Relaxed point defects in SrSbSe2F (P4/nmm)

Each is one defect in a periodic cell, named by the atoms that it adds and removes. Nearby atoms may have rearranged, and its site needn't be the most stable one. Unless it was free, the lattice is the bulk crystal's, which may come from another functional.

Sr in place of one Se atom (F16Sb16Se31Sr17, charge +2), relaxed in r2SCAN+rVV10:
80
Lattice="8.1648 8.1648 0 -8.1648 8.1648 0 0 0 14.3184" pbc="T T T"
F -3.054 3.072 0.017
F -5.091 5.131 0.036
F -1.013 5.076 0.024
F 3.075 5.072 0.038
F -3.059 7.129 0.016
F 1.025 7.124 0.025
F 5.112 7.135 0.018
F -1.001 9.185 0.025
F 3.066 9.185 0.019
F -3.06 11.239 0.016
F 1.022 11.245 0.025
F -1.014 13.295 0.023
Sr -7.124 9.185 0.96
Sr -3.053 5.097 1.421
Sr 1.027 5.083 1.436
Sr -3.039 9.185 1.389
Sr 1.029 9.185 1.426
Sr 5.104 9.186 1.405
Sr -3.053 13.274 1.421
Sr 1.027 13.287 1.435
Se -1.016 7.098 2.73
Se 3.054 7.129 2.727
Se 3.054 11.243 2.726
Se -1.014 11.274 2.73
Se -0.998 2.984 2.845
Se 7.17 7.222 2.846
Se -5.133 7.297 2.884
Se -5.131 11.079 2.882
Sr 0.888 1.024 4.194
Sb -0.897 6.913 5.236
Sb 2.858 7.152 5.238
Sb 2.86 11.22 5.238
Sb -0.897 11.456 5.237
Sb -4.796 7.477 5.445
Sb -4.793 10.896 5.444
Sb -1.307 3.019 5.477
Se 1.096 5.145 5.52
Sb 6.862 7.19 5.478
Se 1.095 13.225 5.53
Se -2.93 5.07 5.57
Se -2.797 9.186 5.626
Se 1.103 9.19 5.556
Se 5.082 9.188 5.639
Se -2.928 13.305 5.568
Se -1.268 3.054 8.748
Se -1.218 7.115 8.73
Se 6.899 7.15 8.749
Se 2.842 7.158 8.719
Se 2.843 11.213 8.721
Se -1.218 11.255 8.732
Se 2.874 3.06 8.761
Se -5.29 7.146 8.762
Sb -2.965 5.11 9.086
Sb 1.123 5.135 9.063
Sb -7 9.185 9.054
Sb -2.911 9.186 9.109
Sb 1.116 9.185 9.107
Sb 5.149 9.184 9.112
Sb 1.123 13.236 9.062
Sb -2.966 13.261 9.085
Se 1.013 1.021 11.563
Se -3.05 5.098 11.605
Se 1.031 5.113 11.581
Se -3.016 9.186 11.62
Se 1.036 9.186 11.624
Se 5.086 9.184 11.621
Se -3.05 13.271 11.603
Se 1.031 13.257 11.58
Sr -1.053 3.099 12.829
Sr -5.055 7.104 12.816
Sr -5.056 11.266 12.816
Sr -1.053 15.271 12.829
Sr -1 7.134 12.923
Sr 3.057 7.136 12.93
Sr -1.001 11.236 12.923
Sr 3.055 11.233 12.93
F 1.036 3.12 14.228
F -5.025 9.183 14.208
F 7.099 9.186 14.221
F 1.037 15.25 14.228

Sr in place of one Se atom (F16Sb16Se31Sr17, charge +4), relaxed in r2SCAN+rVV10:
80
Lattice="8.1648 8.1648 0 -8.1648 8.1648 0 0 0 14.3184" pbc="T T T"
F 1.009 7.145 0.001
F 1.003 15.321 0.002
F -1.046 5.152 0.083
F 3.045 5.187 0.109
F 5.014 7.133 0.096
F -3.009 11.236 0.096
F 5.051 11.242 0.077
F -1.053 13.199 0.083
F -2.933 7.13 0.162
F 3.059 13.128 0.161
Sr 0.994 1.033 1.438
Sr 0.993 9.193 1.398
Sr 0.99 5.159 1.484
Sr -3.027 9.204 1.515
Sr 5.028 9.194 1.463
Sr 0.978 13.202 1.508
Sr -3.058 5.08 1.589
Sr 5.068 5.102 1.553
Se -1.046 3.067 2.689
Se 3.012 3.055 2.711
Se 7.106 7.139 2.671
Se -5.145 7.158 2.669
Se -1.026 7.17 2.809
Se 3.022 7.17 2.793
Se -1.038 11.212 2.81
Se 3.017 11.197 2.796
Se 0.564 1.029 5.08
Sb -1.137 3.263 5.181
Sb -5.009 7.121 5.172
Sb -5.012 11.268 5.213
Sb -1.138 15.141 5.168
Sb -0.949 7.188 5.318
Sb 3.069 7.195 5.299
Sb -0.955 11.184 5.322
Sb 3.072 11.172 5.3
Se -3.33 5.076 5.604
Se 0.727 5.109 5.631
Se 4.837 5.134 5.643
Se -3.342 9.192 5.59
Se 0.741 13.249 5.592
Se 0.787 9.191 5.728
Se 4.843 9.168 5.657
Sb 0.945 1.097 7.588
Se -4.731 7.114 8.56
Se -0.574 15.523 8.608
Se -0.562 2.844 8.776
Se -4.823 11.217 8.752
Se -0.738 7.128 8.874
Se 3.301 7.126 8.865
Se -0.738 11.28 8.913
Se 3.319 11.251 8.867
Sb 1.01 13.297 8.919
Sb -3.069 9.196 9.008
Sb 1.012 5.106 9.063
Sb 5.037 5.087 9.144
Sb 0.971 9.193 9.126
Sb 5.024 9.183 9.09
Sb -3.076 5.091 9.152
Sr -6.472 8.685 10.544
Se 1.098 13.814 11.473
Se 1.029 4.881 11.593
Se -3.472 9.117 11.567
Se 1.011 9.21 11.65
Se 5.324 9.178 11.61
Se -3.072 5.132 11.662
Se -3.047 13.258 11.658
Sr -1.005 7.148 12.919
Sr 3.045 7.16 12.907
Sr -1.029 11.225 12.917
Sr 3.061 11.218 12.907
Sr -1.116 3.157 13.077
Sr 3.151 3.201 13.144
Sr 7.018 7.055 13.136
Sr -4.957 6.984 13.328
F -1.008 1.03 14.308
F 1.008 3.043 14.303
F -5.146 9.199 14.296
F -1.058 9.2 14.305
F 3.044 9.198 14.312
F 1.003 11.252 14.289

Sr in place of one Se atom (F16Sb16Se31Sr17, charge +1, atomic moments summing to 0.5 μB), relaxed in r2SCAN+rVV10:
80
Lattice="8.1648 8.1648 0 -8.1648 8.1648 0 0 0 14.3184" pbc="T T T"
F -3.048 3.064 0.014
F -5.085 5.109 0.016
F -1.017 5.08 0.022
F 3.072 5.085 0.024
F -3.067 7.132 0.015
F 1.021 7.133 0.024
F 5.114 7.132 0.022
F -1.016 9.183 0.029
F 3.072 9.182 0.024
F -3.072 11.236 0.012
F 1.02 11.232 0.023
F -1.022 13.28 0.024
Sr -7.132 9.182 0.984
Sr -3.052 5.091 1.437
Sr 1.026 5.086 1.441
Sr 5.101 5.102 1.447
Sr -3.063 9.188 1.424
Sr 1.025 9.187 1.437
Sr 5.119 9.18 1.429
Sr 1.03 13.276 1.434
Se -1.029 7.124 2.721
Se 3.049 7.145 2.73
Se 3.072 11.228 2.719
Se -1.035 11.25 2.724
Se -0.948 2.963 2.834
Se -5.137 7.202 2.812
Se -5.164 11.137 2.82
Se -0.957 15.363 2.83
Sr -7.129 9.137 4.199
Sb -1.025 7.058 5.241
Sb 2.998 11.189 5.247
Sb -1.113 11.319 5.248
Sb 2.875 7.202 5.254
Sb -5.011 7.017 5.426
Sb -4.977 11.173 5.438
Sb -1.158 2.989 5.464
Sb 6.983 7.119 5.46
Se -3.018 13.274 5.547
Se -2.881 5.115 5.555
Se 1.026 5.317 5.568
Se 5.256 9.154 5.628
Se 1.155 9.283 5.558
Se -2.951 9.437 5.602
Se 1.358 13.261 5.611
Se -1.224 7.127 8.723
Se 2.848 7.162 8.74
Se -1.221 11.246 8.738
Se 2.856 11.204 8.747
Se -1.246 3.055 8.759
Se 2.869 3.072 8.761
Se -5.297 7.127 8.773
Se 6.917 7.141 8.76
Sb -7.004 9.186 9.047
Sb -2.957 5.108 9.072
Sb 1.12 5.139 9.068
Sb -2.929 9.194 9.075
Sb 1.121 9.187 9.106
Sb 5.171 9.182 9.09
Sb 1.131 13.233 9.075
Sb -2.963 13.262 9.074
Se 1.016 1.016 11.561
Se -3.049 5.099 11.595
Se 1.028 5.121 11.59
Se -3.028 9.181 11.596
Se 1.027 9.18 11.625
Se 5.091 9.178 11.608
Se 1.027 13.245 11.596
Se -3.055 13.266 11.597
Sr -1.053 3.096 12.832
Sr -5.059 7.1 12.828
Sr -5.061 11.262 12.828
Sr -1.055 15.265 12.838
Sr -1.013 7.139 12.935
Sr 3.06 7.14 12.936
Sr -1.016 11.225 12.932
Sr 3.062 11.221 12.929
F 1.027 3.116 14.218
F -5.034 9.179 14.212
F 7.099 9.182 14.218
F 1.03 15.248 14.219

Sr in place of one Sb atom (F16Sb15Se32Sr17, charge -1), relaxed in r2SCAN+rVV10:
80
Lattice="8.1648 8.1648 0 -8.1648 8.1648 0 0 0 14.3184" pbc="T T T"
F 1.014 3.115 0.049
F -5.101 5.1 0.006
F -1.013 5.108 -0.001
F 3.063 5.107 0.007
F -3.065 7.149 0.002
F 5.105 7.146 -0.001
F 1.019 7.151 0.003
F -1.013 9.186 0.006
F 3.066 9.186 0.004
F 7.104 9.188 0.049
F -3.066 11.222 0.002
F 1.019 11.221 0.003
F -1.012 13.265 -0.001
F 1.016 15.258 0.049
F -5.055 9.185 0.055
Sr 1.02 1.021 1.338
Sr -3.057 5.105 1.389
Sr 1.023 5.117 1.424
Sr -3.051 9.186 1.428
Sr 1.025 9.186 1.411
Sr 5.102 9.186 1.418
Sr -3.058 13.267 1.39
Sr 1.023 13.255 1.424
Se -1.02 3.06 2.723
Se 3.05 3.059 2.726
Se -5.116 7.147 2.726
Se -1.025 7.145 2.72
Se 3.067 7.148 2.716
Se 7.145 7.147 2.722
Se -1.025 11.228 2.72
Se 3.068 11.224 2.717
Sb -1.14 3.065 5.245
Sb -1.142 7.15 5.25
Sb 2.95 7.148 5.244
Sb 7.026 7.136 5.244
Sb -1.142 11.217 5.25
Sb 2.951 11.219 5.244
Sb 2.958 3.089 5.251
Sb -5.207 7.114 5.25
Se 1.222 5.116 5.545
Se -2.868 9.183 5.543
Se 1.222 13.252 5.545
Se -2.863 5.115 5.564
Se -6.937 9.183 5.598
Se 1.227 9.185 5.551
Se 5.313 9.182 5.563
Se -2.864 13.252 5.564
Se 2.964 3.276 8.708
Se -5.196 6.933 8.715
Se -1.287 7.198 8.731
Se 2.904 7.197 8.747
Se -1.289 11.18 8.732
Se 2.909 11.179 8.749
Se -1.152 3.073 8.757
Se 7.011 7.133 8.755
Sr 1.019 1.02 8.851
Sb -3.041 5.127 9.053
Sb 1.134 5.14 9.074
Sb -3.047 9.189 9.09
Sb 1.128 9.189 9.088
Sb 5.291 9.187 9.084
Sb -3.042 13.247 9.052
Sb 1.136 13.234 9.074
Se -3.061 5.113 11.595
Se 1.035 5.138 11.603
Se -3.046 9.187 11.616
Se 1.028 9.186 11.614
Se 5.098 9.186 11.609
Se 1.032 13.234 11.604
Se -3.061 13.26 11.594
Se -7.141 9.185 11.723
Sr -0.983 3.032 12.866
Sr 3.024 3.031 12.879
Sr -1.028 7.141 12.892
Sr 3.073 7.14 12.893
Sr -5.141 7.176 12.878
Sr -1.028 11.231 12.893
Sr 3.073 11.233 12.892
Sr -0.983 15.342 12.867
F -3.061 3.062 14.316

Sb in place of one F atom (F15Sb17Se32Sr16, charge +3, atomic moments summing to 0.5 μB), relaxed in r2SCAN+rVV10:
80
Lattice="8.1648 8.1648 0 -8.1648 8.1648 0 0 0 14.3184" pbc="T T T"
F -0.977 9.184 0.039
Sb -4.215 9.175 0.85
Sr 1.091 5.011 1.291
Sr -3.064 5.129 1.303
Sr 5.051 9.184 1.34
Sr -3.063 13.239 1.305
Sr 1.093 13.358 1.289
Sr 1.037 9.185 1.354
Sr 0.755 1.019 1.514
Se -4.957 7.347 2.627
Se -4.959 11.021 2.63
Se -1.086 3.108 2.679
Se 3.076 7.081 2.655
Se 7.081 7.09 2.677
Se 3.081 11.288 2.658
Se -0.817 6.925 2.778
Se -0.811 11.443 2.782
Sr -2.522 9.186 3.352
Sb -0.967 3.002 5.192
Sb 3.154 7.143 5.159
Sb 3.155 11.209 5.161
Sb -0.967 15.355 5.19
Sb -0.759 6.975 5.345
Sb -0.75 11.382 5.349
Se 0.804 1.015 5.383
Se 0.884 4.95 5.541
Se 4.88 9.177 5.522
Se 0.889 13.413 5.539
Se 4.89 5.034 5.555
Se -3.277 5.155 5.565
Se 0.855 9.176 5.553
Sb -5.006 11.232 5.721
Sb -5.006 7.121 5.758
Se -3.345 9.183 6.131
Se -1.203 3.006 8.618
Se 2.839 3.107 8.617
Se -5.322 7.087 8.616
Se 6.953 7.188 8.621
Se -1.251 7.136 8.724
Se 2.835 7.163 8.657
Se -1.254 11.233 8.725
Se 2.836 11.209 8.658
Sb 1.026 1.028 8.942
Sb -2.94 5.043 9.017
Sb 1.045 5.213 8.989
Sb 5.179 9.184 9.016
Sb 1.041 13.156 8.985
Sb -2.949 13.329 9.019
Sb 1.102 9.188 9.05
Sb -2.947 9.188 9.243
Se -3.028 5.076 11.521
Se 0.963 5.152 11.5
Se -7.095 9.186 11.462
Se 5.126 9.183 11.526
Se 0.961 13.221 11.496
Se -3.028 13.297 11.522
Se 0.987 9.185 11.56
Se -3.111 9.187 11.738
Sr 3.017 3.216 12.636
Sr -5.15 6.989 12.63
Sr -1.02 3.046 12.838
Sr 3.056 7.168 12.823
Sr 7.145 7.16 12.838
Sr 3.055 11.201 12.82
Sr -1.033 7.181 12.964
Sr -1.033 11.19 12.964
F 1.089 2.935 14.222
F -3.064 3.065 14.243
F 3.062 5.109 14.198
F -3.188 7.083 14.154
F 5.102 7.139 14.245
F -7.075 7.275 14.218
F -3.182 11.292 14.156
F 3.061 13.261 14.193
F -0.985 5.073 14.273
F 1.05 7.11 14.293
F 3.053 9.185 14.253
F 7.097 9.187 14.26
F 1.05 11.258 14.293
F -0.983 13.297 14.274

Sb in place of one Se atom (F16Sb17Se31Sr16, charge -1), relaxed in r2SCAN+rVV10:
80
Lattice="8.1648 8.1648 0 -8.1648 8.1648 0 0 0 14.3184" pbc="T T T"
F -5.091 9.186 -0.001
Sr 1.014 1.021 1.399
Sr -3.058 5.101 1.424
Sr 1.018 5.106 1.418
Sr 5.106 5.107 1.422
Sr -3.06 9.186 1.42
Sr 1.021 9.186 1.423
Sr 5.105 9.186 1.426
Sr 1.018 13.267 1.417
Se -1.013 3.066 2.688
Se -5.1 7.146 2.678
Se -1.012 7.15 2.705
Se 3.063 7.146 2.695
Se -5.1 11.226 2.676
Se -1.013 11.224 2.703
Se 3.062 11.227 2.693
Se -1.014 15.306 2.685
Sb -0.918 3.107 5.231
Sb -0.902 7.14 5.238
Sb 3.201 7.139 5.23
Sb -5.002 7.177 5.211
Sb -5.004 11.199 5.209
Sb -0.904 11.24 5.235
Sb 3.201 11.24 5.227
Sb -0.917 15.271 5.227
Se -3.261 5.099 5.528
Se 4.903 5.115 5.527
Se -3.261 9.19 5.525
Se 0.796 9.192 5.535
Se 4.891 9.191 5.536
Se 0.815 13.252 5.549
Se 0.816 5.126 5.553
Sb 0.916 1.024 5.811
Se -0.834 3.075 8.837
Se -0.818 7.136 8.771
Se 3.264 7.144 8.76
Se -4.914 7.155 8.788
Se -4.913 11.209 8.786
Se -0.818 11.222 8.772
Se 3.264 11.214 8.752
Se -0.827 15.285 8.831
Sb 0.907 1.018 9.054
Sb -3.185 5.098 9.057
Sb 0.9 5.094 9.09
Sb 4.983 5.101 9.057
Sb -3.185 9.182 9.088
Sb 0.903 9.18 9.074
Sb 4.992 9.181 9.072
Sb 0.902 13.265 9.088
Se -3.063 5.106 11.586
Se 1.027 5.119 11.613
Se -7.141 9.185 11.646
Se -3.047 9.184 11.609
Se 1.021 9.183 11.601
Se 5.09 9.186 11.6
Se 1.029 13.248 11.612
Se -3.063 13.263 11.586
Sr -1.009 3.056 12.887
Sr -1.017 7.143 12.897
Sr 3.07 7.143 12.903
Sr -5.103 7.151 12.896
Sr -5.103 11.22 12.896
Sr -1.017 11.227 12.896
Sr 3.071 11.227 12.903
Sr -1.009 15.315 12.886
F -3.054 3.062 14.303
F 1.027 3.078 14.312
F -5.103 5.103 14.31
F -1.025 5.107 14.305
F 3.061 5.103 14.31
F -3.052 7.143 14.306
F 1.025 7.149 14.309
F 5.111 7.145 14.302
F -1.021 9.186 14.311
F 3.059 9.186 14.313
F 7.124 9.186 14.312
F -3.052 11.227 14.305
F 1.025 11.223 14.308
F -1.025 13.265 14.303
F 1.026 15.294 14.31

Se in place of one Sb atom (F32Sb31Se65Sr32, charge +1), relaxed in r2SCAN+rVV10:
160
Lattice="-16.3297 0 0 0 -16.3297 0 -8.1648 -8.1648 14.3184" pbc="T T T"
F -13.301 -15.302 0.008
F -9.22 -15.298 0.01
F -5.135 -15.301 0.004
F -1.054 -15.306 0.003
F -15.34 -13.27 0.002
F -11.259 -13.265 0.006
F -7.174 -13.265 0
F -3.087 -13.27 0
F -13.304 -11.222 0.003
F -9.225 -11.225 0.005
F -15.345 -9.185 0
F -11.262 -9.187 0.005
F -13.305 -7.137 0.006
F -15.345 -5.097 0.006
F -11.261 -5.096 0.015
F -13.302 -3.053 0.012
F -9.222 -3.052 0.014
F -5.135 -3.056 0.004
F -1.057 -3.052 0.007
F -15.343 -1.022 0.009
F -11.256 -1.022 0.013
F -7.172 -1.02 0.009
F -3.087 -1.021 0.008
Sr -15.342 -15.307 1.424
Sr -11.26 -15.306 1.436
Sr -7.177 -15.305 1.428
Sr -3.092 -15.307 1.425
Sr -15.346 -11.226 1.423
Sr -11.268 -11.229 1.435
Sr -7.175 -11.219 1.412
Sr -3.091 -11.227 1.42
Sr -15.351 -7.141 1.423
Sr -11.263 -7.144 1.428
Sr -7.175 -7.145 1.424
Sr -3.103 -7.145 1.4
Sr -15.346 -3.059 1.435
Sr -11.265 -3.054 1.448
Sr -7.174 -3.067 1.423
Sr -3.092 -3.057 1.432
Se -5.12 -17.351 2.712
Se -17.379 -17.331 2.743
Se -13.302 -17.345 2.73
Se -9.215 -17.345 2.716
Se -17.364 -13.281 2.736
Se -13.316 -13.26 2.725
Se -9.205 -13.263 2.712
Se -5.138 -13.258 2.707
Se -17.39 -9.173 2.706
Se -13.298 -9.185 2.707
Se -9.222 -9.175 2.7
Se -5.126 -9.186 2.698
Se -17.383 -5.106 2.706
Se -13.309 -5.096 2.711
Se -9.207 -5.11 2.698
Se -5.135 -5.097 2.697
Sb -5.022 -17.359 5.235
Sb -9.219 -17.242 5.242
Sb -9.101 -13.273 5.236
Sb -5.139 -13.157 5.229
Sb -13.186 -9.189 5.231
Sb -5.013 -9.19 5.227
Sb -17.385 -9.071 5.231
Sb -9.221 -9.077 5.226
Sb -17.269 -5.11 5.231
Sb -9.096 -5.114 5.226
Sb -13.306 -4.995 5.236
Sb -5.136 -4.996 5.225
Sb -13.186 -17.361 5.256
Sb -17.383 -17.234 5.265
Sb -17.264 -13.278 5.258
Sb -13.307 -13.159 5.25
Se -11.27 -7.365 5.549
Se -7.391 -7.166 5.545
Se -7.184 -3.287 5.545
Se -11.477 -19.415 5.556
Se -3.312 -19.41 5.555
Se -19.44 -15.533 5.598
Se -11.268 -15.534 5.574
Se -7.392 -15.324 5.569
Se -15.354 -11.448 5.586
Se -7.187 -11.445 5.563
Se -11.481 -11.241 5.56
Se -3.306 -11.243 5.565
Se -19.43 -7.362 5.551
Se -15.559 -7.157 5.557
Se -15.355 -3.286 5.559
Se -15.568 -15.324 5.684
Se -5.062 -21.182 8.743
Se -21.141 -9.236 8.716
Se -13.113 -9.183 8.745
Se -8.923 -5.128 8.712
Se -13.279 -21.227 8.75
Se -13.104 -17.351 8.779
Se -21.272 -17.289 8.755
Se -17.332 -17.116 8.818
Se -9.214 -17.126 8.761
Se -17.214 -13.241 8.836
Se -9.02 -13.238 8.764
Se -13.328 -13.079 8.796
Se -5.086 -13.087 8.751
Se -17.358 -8.969 8.762
Se -9.191 -8.997 8.757
Se -17.184 -5.077 8.754
Sb -15.328 -19.518 9.078
Sb -7.158 -19.506 9.078
Sb -11.395 -19.36 9.069
Sb -19.532 -19.323 9.091
Sb -19.484 -15.377 9.096
Sb -11.285 -15.437 9.083
Sb -7.32 -15.289 9.088
Sb -19.487 -11.297 9.104
Sb -15.326 -11.34 9.109
Sb -11.41 -11.251 9.069
Sb -7.186 -11.344 9.088
Sb -19.391 -7.261 9.085
Sb -11.267 -7.285 9.087
Sb -7.267 -7.187 9.083
Sb -15.462 -7.124 9.08
Se -15.723 -15.315 9.22
Se -15.388 -15.296 11.513
Se -19.435 -19.377 11.607
Se -15.344 -19.384 11.603
Se -11.257 -19.393 11.594
Se -7.168 -19.398 11.601
Se -19.414 -15.3 11.615
Se -11.264 -15.308 11.608
Se -7.181 -15.292 11.611
Se -19.422 -11.22 11.62
Se -15.338 -11.231 11.626
Se -11.267 -11.212 11.594
Se -7.17 -11.229 11.607
Se -19.416 -7.153 11.609
Se -11.251 -7.158 11.603
Se -15.345 -7.139 11.603
Se -7.176 -7.149 11.603
Sr -21.463 -21.429 12.914
Sr -17.381 -21.432 12.912
Sr -13.298 -21.427 12.908
Sr -9.212 -21.432 12.907
Sr -17.401 -17.363 12.925
Sr -13.279 -17.368 12.885
Sr -21.472 -17.342 12.918
Sr -9.216 -17.345 12.899
Sr -21.47 -13.257 12.929
Sr -9.218 -13.257 12.91
Sr -17.398 -13.243 12.934
Sr -13.279 -13.239 12.895
Sr -21.461 -9.179 12.925
Sr -17.38 -9.17 12.925
Sr -13.296 -9.177 12.92
Sr -9.216 -9.182 12.912
F -13.301 -19.383 14.314
F -9.219 -19.39 14.316
F -11.259 -17.354 14.308
F -15.335 -17.332 14.279
F -17.378 -15.305 14.298
F -13.329 -15.306 14.262
F -9.226 -15.302 14.312
F -15.333 -13.288 14.284
F -11.262 -13.26 14.315

One interstitial H atom (F16HSb16Se32Sr16, charge +1), relaxed in r2SCAN+rVV10:
81
Lattice="8.1648 8.1648 0 -8.1648 8.1648 0 0 0 14.3184" pbc="T T T"
F 3.097 5.073 0.001
F -5.071 9.203 0.014
Sr 0.981 1.01 1.309
Sr 1.01 5.098 1.338
Sr -2.961 9.172 1.312
Sr -2.985 13.266 1.334
Sr -3.036 5.107 1.378
Sr 1.069 9.171 1.38
Sr 5.12 9.175 1.379
Sr 1.06 13.276 1.379
Se -0.99 3.057 2.667
Se 3.096 7.042 2.681
Se -0.988 7.141 2.679
Se -5.069 7.26 2.701
Se -0.992 11.222 2.674
Se 3.091 11.234 2.673
Se -0.993 15.309 2.678
H -5.101 9.729 2.937
Se -5.078 11.236 2.876
Sb -0.936 3.062 5.193
Sb -0.911 7.148 5.203
Sb 3.144 7.149 5.214
Sb -0.911 11.229 5.199
Sb 3.161 11.227 5.198
Sb -0.908 15.316 5.202
Sb -5.016 7.145 5.251
Se -3.29 5.116 5.529
Se 0.809 9.186 5.536
Se 4.874 9.18 5.528
Se 0.811 13.279 5.536
Se 0.796 1.033 5.551
Se 0.793 5.097 5.551
Se 4.873 5.111 5.62
Se -3.294 9.203 5.628
Sb -5.005 11.247 5.627
Se -1.221 3.07 8.703
Se 2.87 3.068 8.717
Se -5.304 7.146 8.705
Se -1.216 7.137 8.712
Se 2.862 7.159 8.7
Se 6.948 7.164 8.707
Se -1.223 11.233 8.718
Se 2.862 11.236 8.689
Sb -2.949 5.096 9.042
Sb 1.116 5.142 9.042
Sb -7.052 9.156 9.046
Sb 1.14 9.197 9.046
Sb 5.213 9.201 9.042
Sb 1.137 13.265 9.047
Sb -2.933 9.182 9.074
Sb -2.934 13.28 9.069
Se -3.036 5.107 11.562
Se 1.071 5.09 11.564
Se -7.097 9.193 11.568
Se -3.024 9.191 11.595
Se 1.075 9.183 11.567
Se 5.127 9.184 11.561
Se -3.026 13.256 11.589
Se 1.074 13.272 11.568
Sr -1.008 3.063 12.833
Sr -0.977 7.135 12.827
Sr -0.959 11.225 12.845
Sr -0.99 15.303 12.825
Sr -5.067 7.147 12.864
Sr 3.099 7.135 12.865
Sr -5.066 11.223 12.87
Sr 3.098 11.227 12.874
F -3.029 3.061 14.285
F 1.043 3.058 14.27
F -5.067 5.117 14.295
F -1.004 5.1 14.264
F -7.118 7.144 14.263
F -3.015 7.139 14.269
F 1.055 7.129 14.27
F 5.146 7.135 14.272
F -0.948 9.173 14.259
F 3.098 9.171 14.287
F 7.146 9.179 14.251
F -3.013 11.22 14.283
F 1.064 11.224 14.292
F -0.963 13.267 14.268

One interstitial H atom (F16HSb16Se32Sr16, charge -1), relaxed in r2SCAN+rVV10:
81
Lattice="8.1648 8.1648 0 -8.1648 8.1648 0 0 0 14.3184" pbc="T T T"
Sr -3.044 5.108 1.429
Sr 1.03 5.097 1.43
Sr -7.14 9.184 1.407
Sr -3.033 9.184 1.413
Sr 1.037 9.187 1.422
Sr 5.11 9.186 1.419
Sr -3.045 13.262 1.429
Sr 1.029 13.273 1.433
Se -1.02 3.056 2.693
Se -0.995 7.141 2.704
Se 3.074 7.143 2.702
Se -5.089 7.171 2.683
Se 7.142 7.152 2.69
Se -5.094 11.195 2.684
Se -0.999 11.227 2.707
Se 3.075 11.232 2.698
H -5.139 9.162 5.123
Sb -1.028 3.118 5.241
Sb 3.053 7.209 5.237
Sb -5.107 7.255 5.21
Sb -5.109 11.119 5.213
Sb 3.051 11.196 5.234
Sb -1.043 15.253 5.238
Sb -1.022 7.083 5.251
Sb -1.032 11.286 5.255
Se 1.011 4.805 5.54
Se -3.044 5.372 5.536
Se 1.237 9.195 5.535
Se -3.069 12.973 5.546
Se 0.986 13.54 5.534
Se 0.544 1.006 5.639
Se -2.63 9.164 5.588
Se 4.86 9.2 5.551
Se 2.859 3.032 8.723
Se -1.229 3.074 8.722
Se 2.863 7.141 8.724
Se 6.934 7.136 8.725
Se -5.308 7.175 8.718
Se 2.863 11.237 8.72
Se -1.203 7.137 8.754
Se -1.204 11.239 8.752
Sb -2.945 5.116 9.041
Sb 1.143 5.086 9.037
Sb -2.917 9.186 9.036
Sb 1.152 9.187 9.046
Sb -2.947 13.257 9.045
Sb 1.138 13.287 9.032
Sb -7.049 9.187 9.069
Sb 5.21 9.187 9.053
Se -3.048 5.105 11.578
Se 1.041 5.094 11.575
Se -7.132 9.183 11.604
Se -3.042 9.184 11.573
Se 1.045 9.186 11.58
Se 5.117 9.186 11.585
Se -3.048 13.27 11.582
Se 1.039 13.278 11.57
Sr -1.012 3.066 12.895
Sr -5.087 7.143 12.895
Sr -1.005 7.142 12.885
Sr 3.071 7.14 12.896
Sr -5.088 11.226 12.894
Sr -1.006 11.228 12.885
Sr 3.071 11.233 12.894
Sr -1.012 15.305 12.897
F -1.015 1.021 14.299
F -3.056 3.067 14.301
F 1.031 3.064 14.299
F -5.089 5.105 14.312
F -1.004 5.104 14.302
F 3.077 5.1 14.313
F -7.134 7.139 14.3
F -3.044 7.141 14.298
F 1.032 7.138 14.302
F 5.109 7.139 14.303
F -5.083 9.184 14.294
F -0.994 9.184 14.295
F 3.075 9.187 14.297
F -3.045 11.226 14.299
F 1.031 11.233 14.301
F -1.005 13.264 14.302

One interstitial Zn atom (F16Sb16Se32Sr16Zn, charge +2), relaxed in r2SCAN+rVV10:
81
Lattice="8.1648 8.1648 0 -8.1648 8.1648 0 0 0 14.3184" pbc="T T T"
F -5.079 5.111 0.027
F 3.086 5.086 0.028
F 1.045 7.139 0.001
F -5.081 9.181 0.026
F 3.086 9.181 -0.001
F 1.044 11.224 -0.001
Sr 0.989 1.018 1.275
Sr -3.009 9.181 1.328
Sr -3.025 5.092 1.378
Sr 1.027 5.104 1.383
Sr 1.05 9.182 1.396
Sr 5.115 9.182 1.39
Sr -3.024 13.273 1.377
Sr 1.025 13.26 1.382
Se -0.976 3.051 2.691
Se 3.083 7.121 2.701
Se -1.03 7.152 2.707
Se -1.028 11.215 2.702
Se 3.084 11.248 2.697
Se -0.98 15.317 2.687
Se 3.07 3.14 2.892
Se -5.103 7.062 2.889
Zn -5.226 9.184 3.889
Sb -0.864 3.044 5.196
Sb -1.001 7.175 5.214
Sb 3.115 7.241 5.215
Sb 3.115 11.136 5.212
Sb -1.004 11.195 5.209
Sb -0.868 15.325 5.192
Se 0.929 1.016 5.552
Se 0.799 5.118 5.595
Se 0.696 9.185 5.601
Se 4.903 9.189 5.556
Se 0.785 13.243 5.592
Sb 3.148 3.397 5.659
Se -3.251 4.896 5.674
Se 4.913 5.314 5.678
Sb -5.017 6.811 5.659
Se -3.421 9.167 5.679
Se -1.203 3.03 8.731
Se 2.862 3.111 8.743
Se -5.302 7.091 8.74
Se -1.246 7.132 8.724
Se 2.846 7.156 8.724
Se 6.962 7.171 8.732
Se -1.244 11.234 8.724
Se 2.849 11.209 8.721
Sb -2.943 5.067 9.113
Sb 1.098 5.161 9.095
Sb -7.051 9.184 9.066
Sb -2.944 9.183 9.123
Sb 1.122 9.183 9.096
Sb 5.209 9.184 9.087
Sb 1.099 13.207 9.093
Sb -2.939 13.298 9.111
Se -3.038 5.107 11.623
Se 1.059 5.102 11.61
Se -7.088 9.181 11.578
Se -3.037 9.181 11.633
Se 1.053 9.181 11.61
Se 5.123 9.181 11.602
Se -3.038 13.259 11.623
Se 1.06 13.262 11.607
Sr -1.007 3.065 12.855
Sr -5.074 7.13 12.893
Sr -0.984 7.137 12.882
Sr 3.087 7.141 12.903
Sr -5.074 11.232 12.892
Sr -0.985 11.225 12.881
Sr 3.088 11.222 12.903
Sr -1.007 15.298 12.854
F -3.027 3.059 14.312
F 1.042 3.066 14.287
F -0.994 5.096 14.309
F -7.124 7.132 14.287
F -3.036 7.135 14.316
F 5.138 7.14 14.311
F -0.981 9.18 14.303
F 7.146 9.181 14.269
F -3.037 11.227 14.315
F -0.995 13.266 14.306
